Relaxed crystal structures

CsAlS2 (C2/c), relaxed in r2SCAN+rVV10:
{"group": "C2/c", "cell": {"a": 10.561, "b": 10.56, "c": 16.101, "beta": 99.41}, "sites": [["Cs", "8f", 0.4633, 0.3126, 0.104], ["Cs", "8f", 0.2871, 0.0619, 0.4003], ["Al", "8f", 0.1035, 0.1894, 0.1717], ["Al", "8f", 0.1424, 0.4353, 0.3286], ["S", "4e", 0, 0.0623, 0.25], ["S", "4e", 0, 0.5623, 0.25], ["S", "8f", 0.2101, 0.0627, 0.0901], ["S", "8f", 0.2501, 0.3123, 0.2504], ["S", "8f", 0.0405, 0.3123, 0.4146]]}
